Relaxed structures from a DFT study of C on O's site next to a vacancy of O in ZrO2 (P21/c)

They can include metastable forms and reference structures, such as a clean host or a free molecule. Learned potentials proposed many of the starting structures, and made any amorphous part.

A periodic cell (CO94Zr48), relaxed in r2SCAN:
143
Lattice="-4.2817 -10.4501 -5.2588 4.2817 -10.4501 5.2588 -11.1779 5.2251 5.2588" pbc="T T T"
Zr -3.374 -10.243 -3.72
O -4.97 -9.109 -2.74
O -4.504 -11.788 -2.52
O -4.479 -6.575 -2.507
O -2.579 -14.744 -1.882
O -7.814 -9.6 -1.804
O -2.64 -9.578 -1.815
O -2.647 -4.366 -1.806
Zr -6.098 -10.647 -1.525
Zr -6.066 -5.454 -1.518
Zr -3.805 -13.26 -1.126
Zr -3.841 -8.073 -1.1
Zr -9.096 -7.973 -1.062
O -2.089 -17.408 -0.827
O -7.248 -12.209 -0.808
O -2.086 -12.165 -0.8
O -7.277 -6.952 -0.822
O -2.102 -6.987 -0.818
O -5.367 -14.402 -0.152
O -0.248 -19.646 -0.11
O -0.243 -14.42 -0.094
O -10.579 -9.294 -0.051
O -5.406 -9.18 -0.111
O -0.233 -9.179 -0.126
O -5.396 -3.959 -0.106
O -0.283 -3.984 -0.146
C -10.414 -6.519 -0.016
O -4.909 -11.712 0.108
O -4.929 -6.501 0.117
O -3.037 -13.935 0.771
O -8.239 -8.721 0.82
O -3.054 -8.726 0.801
O -13.378 -3.478 0.836
O -8.201 -3.509 0.793
O -3.067 -3.493 0.819
Zr -1.331 -18.083 1.105
Zr -6.467 -12.83 1.077
Zr -1.332 -12.831 1.115
Zr -6.528 -7.617 1.096
Zr -1.327 -7.617 1.094
Zr -11.627 -2.395 1.085
Zr -6.5 -2.394 1.121
Zr -1.363 -2.377 1.116
Zr -11.606 -7.677 1.253
Zr -9.485 -5.054 1.441
Zr -4.201 -15.463 1.475
Zr 0.878 -15.464 1.539
Zr -9.383 -10.26 1.528
Zr -4.248 -10.22 1.527
Zr 0.905 -10.228 1.525
Zr -4.266 -5.013 1.529
Zr 0.933 -4.995 1.502
Zr -4.262 0.244 1.561
O -2.482 -16.532 1.788
O -7.659 -11.345 1.811
O -2.527 -11.334 1.838
O -12.884 -6.151 1.834
O -7.716 -6.11 1.808
O -2.535 -6.122 1.816
O -7.7 -0.887 1.842
O -2.539 -0.869 1.805
O -5.761 -14.301 2.471
O -0.678 -14.318 2.528
O -5.827 -9.103 2.514
O -0.667 -9.092 2.513
O -11.007 -3.906 2.479
O -5.831 -3.883 2.524
O -0.649 -3.879 2.479
O -5.864 1.368 2.538
O -5.284 -16.983 2.616
O -10.923 -9.156 2.584
O -5.33 -11.779 2.738
O -5.372 -6.56 2.742
O -0.172 -6.551 2.714
O -10.505 -1.361 2.734
O -10.507 -11.826 2.757
O -0.189 -11.78 2.764
O -10.51 -6.585 2.804
O -5.367 -1.347 2.769
O -3.474 -14.776 3.408
O -3.475 -9.532 3.422
O -8.672 -4.352 3.442
O -3.488 -4.338 3.425
O -8.626 1.002 3.406
O -8.623 -9.585 3.458
O 1.654 -9.578 3.451
Zr -6.797 -15.743 3.639
O -8.705 -14.931 3.55
Zr -12.063 -10.683 3.741
Zr -6.905 -10.668 3.733
Zr -1.757 -10.65 3.742
Zr -12.084 -5.439 3.736
Zr -6.958 -5.436 3.716
Zr -1.761 -5.436 3.707
Zr -12.121 -0.278 3.707
Zr -6.924 -0.222 3.754
Zr -4.63 -13.247 4.15
Zr -4.689 -8.045 4.15
Zr -9.832 -2.847 4.136
Zr -10.025 2.3 4.116
Zr -9.829 -13.305 4.175
Zr 0.453 -13.284 4.167
Zr -9.828 -8.081 4.187
Zr 0.467 -8.046 4.15
Zr -4.697 -2.854 4.169
O -8.104 -12.211 4.42
O 2.206 -12.203 4.439
O -2.947 -12.141 4.476
O -8.114 -6.966 4.454
O -2.992 -6.89 4.494
O -8.128 -1.712 4.46
O -6.234 -14.268 5.096
O -6.264 -9.155 5.142
O -6.268 -3.968 5.15
O -1.111 -9.166 5.15
O -0.622 -6.488 5.315
O -10.934 -11.735 5.378
O -5.775 -11.669 5.365
O -0.628 -11.714 5.396
O -10.938 -6.495 5.399
O -5.788 -6.492 5.387
O -10.942 -1.262 5.361
O -5.762 -1.33 5.394
O -10.92 3.931 5.358
O -9.089 1.804 5.919
O -3.908 -8.751 6.023
O -9.095 -8.717 6.092
O 1.212 -8.701 6.073
O -3.894 -3.572 6.105
O -9.091 -3.481 6.079
Zr -7.372 -7.618 6.347
Zr -2.197 -7.61 6.355
Zr -7.351 -2.408 6.366
Zr -5.106 -10.214 6.77
Zr -5.125 -5.047 6.811
O -8.562 -11.332 7.059
O -8.541 -6.088 7.069
O -8.526 -0.85 7.057
O -3.49 -6.274 7.256
O -6.74 -9.147 7.764
O -6.678 -3.911 7.773
O -6.241 -6.618 8.012
Zr -7.808 -5.442 8.995

A periodic cell (CO94Zr48, charge -1, net moment 1 μB), relaxed in r2SCAN:
143
Lattice="-4.2817 -10.4501 -5.2588 4.2817 -10.4501 5.2588 -11.1779 5.2251 5.2588" pbc="T T T"
Zr -3.375 -10.237 -3.726
O -4.966 -9.105 -2.744
O -4.496 -11.793 -2.515
O -4.475 -6.571 -2.51
O -2.607 -14.773 -1.845
O -7.803 -9.61 -1.81
O -2.641 -9.575 -1.809
O -2.639 -4.356 -1.805
Zr -6.091 -10.654 -1.528
Zr -6.062 -5.454 -1.523
Zr -3.812 -13.268 -1.115
Zr -3.829 -8.065 -1.102
Zr -9.073 -7.971 -1.06
O -2.086 -17.414 -0.827
O -7.243 -12.211 -0.809
O -2.091 -12.174 -0.802
O -7.24 -6.971 -0.832
O -2.092 -6.971 -0.82
O -10.549 -3.829 -0.151
O -0.249 -19.634 -0.115
O -5.378 -14.408 -0.136
O -0.245 -14.409 -0.102
O -10.569 -9.281 -0.071
O -5.391 -9.185 -0.115
O -0.237 -9.179 -0.121
O -5.396 -3.962 -0.111
O -0.266 -3.964 -0.128
C -10.273 -6.505 0.018
O -4.913 -11.718 0.117
O -4.915 -6.497 0.118
O -3.052 -13.929 0.793
O -8.21 -8.74 0.815
O -3.056 -8.718 0.808
O -13.383 -3.469 0.836
O -8.206 -3.506 0.789
O -3.069 -3.491 0.819
Zr -1.332 -18.074 1.102
Zr -6.477 -12.84 1.093
Zr -1.336 -12.836 1.112
Zr -6.516 -7.618 1.095
Zr -1.328 -7.616 1.093
Zr -11.631 -2.391 1.094
Zr -6.504 -2.397 1.111
Zr -1.347 -2.387 1.108
Zr -11.62 -7.641 1.174
Zr -4.227 -15.463 1.494
Zr 0.891 -15.457 1.535
Zr -9.394 -10.245 1.525
Zr -4.251 -10.224 1.525
Zr 0.902 -10.229 1.527
Zr -9.473 -5.053 1.454
Zr -4.263 -5.011 1.528
Zr 0.918 -4.995 1.507
Zr -4.256 0.238 1.558
O -2.492 -16.531 1.788
O -7.671 -11.35 1.819
O -2.525 -11.327 1.828
O -12.877 -6.128 1.837
O -7.689 -6.106 1.811
O -2.529 -6.112 1.812
O -7.693 -0.889 1.831
O -2.531 -0.874 1.803
O -5.793 -14.32 2.49
O -0.674 -14.321 2.522
O -5.825 -9.106 2.511
O -0.673 -9.099 2.512
O -11.008 -3.893 2.496
O -5.83 -3.884 2.52
O -0.664 -3.881 2.497
O -5.857 1.358 2.528
O -5.297 -16.999 2.625
O -10.945 -9.138 2.559
O -5.338 -11.786 2.742
O -5.356 -6.566 2.745
O -0.186 -6.566 2.723
O -10.499 -1.352 2.738
O -10.506 -11.814 2.752
O -0.196 -11.785 2.761
O -10.516 -6.574 2.8
O -5.359 -1.352 2.761
O -3.48 -14.785 3.415
O -3.485 -9.547 3.428
O -3.493 -4.347 3.432
O -8.62 0.952 3.419
O -8.706 -14.866 3.509
O -8.632 -9.575 3.45
O 1.649 -9.581 3.45
O -8.663 -4.352 3.461
Zr -6.838 -15.822 3.696
Zr -12.069 -10.672 3.734
Zr -6.915 -10.669 3.734
Zr -1.764 -10.659 3.742
Zr -12.083 -5.443 3.734
Zr -6.952 -5.442 3.721
Zr -1.763 -5.442 3.713
Zr -12.094 -0.241 3.719
Zr -6.915 -0.227 3.747
Zr -9.834 -2.848 4.139
Zr -9.913 2.35 4.145
Zr -9.834 -13.296 4.166
Zr -4.659 -13.27 4.152
Zr 0.456 -13.282 4.166
Zr -9.838 -8.07 4.17
Zr 0.467 -8.052 4.15
Zr -4.691 -8.05 4.151
Zr -4.694 -2.852 4.167
O -8.117 -12.185 4.439
O 2.193 -12.194 4.441
O -2.954 -12.158 4.459
O -8.115 -6.967 4.451
O -2.98 -6.918 4.472
O -8.122 -1.722 4.455
O -6.267 -9.16 5.138
O -1.109 -9.173 5.146
O -6.267 -3.968 5.149
O -0.623 -6.489 5.324
O -10.941 -11.718 5.378
O -5.777 -11.676 5.368
O -0.634 -11.717 5.391
O -10.943 -6.493 5.397
O -5.788 -6.496 5.385
O -10.939 -1.261 5.363
O -5.764 -1.322 5.39
O -10.941 3.951 5.371
O -3.916 -8.745 6.034
O -9.101 1.749 5.993
O -9.095 -8.713 6.086
O 1.213 -8.701 6.075
O -3.906 -3.553 6.09
O -9.098 -3.48 6.082
Zr -7.364 -7.618 6.358
Zr -2.199 -7.615 6.356
Zr -7.357 -2.401 6.366
Zr -5.112 -10.216 6.776
Zr -5.128 -5.031 6.812
O -8.553 -11.317 7.068
O -8.548 -6.095 7.072
O -8.537 -0.863 7.067
O -3.471 -6.233 7.193
O -6.714 -9.126 7.76
O -6.704 -3.896 7.769
O -6.238 -6.587 8.014
Zr -7.802 -5.445 8.997

A periodic cell (CO94Zr48, charge -2), relaxed in r2SCAN:
143
Lattice="-4.2817 -10.4501 -5.2588 4.2817 -10.4501 5.2588 -11.1779 5.2251 5.2588" pbc="T T T"
Zr -3.378 -10.239 -3.727
O -4.962 -9.102 -2.747
O -4.489 -11.796 -2.508
O -4.468 -6.572 -2.518
O -2.629 -14.795 -1.813
O -7.796 -9.614 -1.811
O -2.635 -9.565 -1.813
O -2.645 -4.361 -1.799
Zr -6.084 -10.656 -1.529
Zr -6.05 -5.451 -1.53
Zr -3.822 -13.276 -1.099
Zr -3.82 -8.06 -1.102
Zr -9.028 -7.951 -1.061
O -2.074 -17.423 -0.836
O -7.23 -12.21 -0.817
O -2.102 -12.174 -0.797
O -7.182 -6.997 -0.848
O -2.081 -6.971 -0.827
O -12.512 -6.921 -0.833
O -0.243 -19.631 -0.118
O -5.396 -14.413 -0.103
O -0.248 -14.401 -0.115
O -10.559 -9.223 -0.103
O -5.375 -9.192 -0.114
O -0.235 -9.178 -0.132
O -5.396 -3.964 -0.114
O -0.284 -3.96 -0.113
O -4.915 -11.725 0.127
O -4.888 -6.493 0.12
C -10.078 -6.401 0.052
O -3.065 -13.931 0.808
O -8.185 -8.734 0.823
O -3.057 -8.713 0.819
O -13.367 -3.493 0.814
O -8.22 -3.49 0.799
O -3.078 -3.478 0.829
Zr -11.594 -7.552 1.046
Zr -1.331 -18.067 1.096
Zr -6.487 -12.843 1.114
Zr -1.34 -12.841 1.11
Zr -6.486 -7.619 1.1
Zr -1.327 -7.614 1.094
Zr -11.637 -2.401 1.11
Zr -6.508 -2.39 1.099
Zr -1.341 -2.394 1.107
Zr -4.25 -15.463 1.523
Zr 0.899 -15.453 1.527
Zr -9.405 -10.215 1.518
Zr -4.253 -10.235 1.53
Zr 0.897 -10.226 1.523
Zr -9.41 -5.032 1.507
Zr -4.258 -5.008 1.531
Zr 0.911 -4.989 1.513
Zr -4.253 0.236 1.555
O -2.499 -16.531 1.782
O -7.678 -11.335 1.815
O -2.525 -11.328 1.824
O -7.607 -6.086 1.822
O -2.509 -6.087 1.797
O -7.687 -0.884 1.821
O -2.522 -0.868 1.798
O -12.872 -6.115 1.851
O -0.672 -14.324 2.514
O -10.961 -9.105 2.52
O -5.823 -9.106 2.516
O -0.676 -9.104 2.506
O -10.987 -3.881 2.47
O -5.823 -3.879 2.523
O -0.676 -3.88 2.521
O -5.857 1.352 2.515
O -5.321 -17.022 2.629
O -5.822 -14.322 2.554
O -10.5 -11.799 2.742
O -5.351 -11.787 2.744
O -0.192 -6.577 2.731
O -10.503 -1.347 2.747
O -0.2 -11.792 2.756
O -10.521 -6.565 2.801
O -5.311 -6.575 2.754
O -5.354 -1.346 2.751
O -8.68 -14.786 3.441
O -3.472 -14.8 3.419
O -3.498 -9.577 3.442
O -8.659 0.867 3.431
O -8.649 -9.581 3.452
O 1.64 -9.593 3.455
O -8.639 -4.352 3.523
O -3.498 -4.361 3.453
Zr -6.889 -15.919 3.726
Zr -12.069 -10.658 3.72
Zr -6.926 -10.685 3.734
Zr -1.772 -10.677 3.747
Zr -12.084 -5.455 3.726
Zr -6.923 -5.449 3.737
Zr -1.764 -5.45 3.722
Zr -12.081 -0.217 3.731
Zr -6.915 -0.211 3.738
Zr -9.841 -13.293 4.149
Zr -9.849 -8.06 4.148
Zr 0.469 -8.054 4.147
Zr -9.827 -2.839 4.148
Zr -4.699 -13.317 4.162
Zr 0.457 -13.28 4.165
Zr -4.689 -8.064 4.154
Zr -4.689 -2.836 4.162
Zr -9.845 2.385 4.163
O -8.111 -12.195 4.441
O 2.19 -12.2 4.432
O -8.106 -6.981 4.436
O -2.945 -6.981 4.415
O -2.954 -12.165 4.465
O -8.109 -1.733 4.452
O -6.271 -9.193 5.142
O -1.105 -9.181 5.141
O -6.255 -3.96 5.155
O -0.615 -6.489 5.329
O -10.937 -11.708 5.373
O -5.783 -11.735 5.375
O -0.622 -11.72 5.386
O -10.95 -6.492 5.394
O -5.788 -6.503 5.374
O -10.934 -1.261 5.367
O -5.772 -1.284 5.379
O -10.967 3.96 5.38
O -9.11 1.709 6.041
O -9.104 -8.699 6.085
O -3.937 -8.729 6.062
O 1.214 -8.696 6.076
O -9.111 -3.459 6.104
O -3.929 -3.493 6.079
Zr -2.202 -7.62 6.342
Zr -7.365 -7.619 6.359
Zr -7.358 -2.39 6.366
Zr -5.127 -10.236 6.783
Zr -5.117 -5.011 6.8
O -3.416 -6.127 7.028
O -8.541 -11.295 7.059
O -8.558 -6.093 7.06
O -8.54 -0.866 7.072
O -6.71 -9.113 7.765
O -6.727 -3.881 7.773
O -6.252 -6.571 7.994
Zr -7.801 -5.448 8.99
